Relaxed point defects in NaIrB (Fmmm)

Each is one defect in a periodic cell, named by the atoms that it adds and removes. Nearby atoms may have rearranged, and its site needn't be the most stable one. Unless it was free, the lattice is the bulk crystal's, which may come from another functional.

One interstitial H atom (B4HIr4Na4), relaxed in r2SCAN with the lattice free:
13
Lattice="5.302 -0.0082 0.0027 0.013 -6.4945 -1.159 5.2682 15.338 -2.5067" pbc="T T T"
B 8.847 8.89 -3.509
Ir 7.921 10.795 -3.201
B 9.649 12.123 -2.906
Ir 7.936 13.529 -2.781
Ir 5.285 13.998 -2.686
Na 6.827 2.005 -2.377
Na 3.99 3.664 -1.808
Na 6.645 5.268 -1.708
H 4.976 1.78 -1.357
Na 3.996 6.721 -1.303
Ir 5.319 -5.075 -0.999
B 0.943 -3.172 -0.586
B 1.749 0.077 -0.062
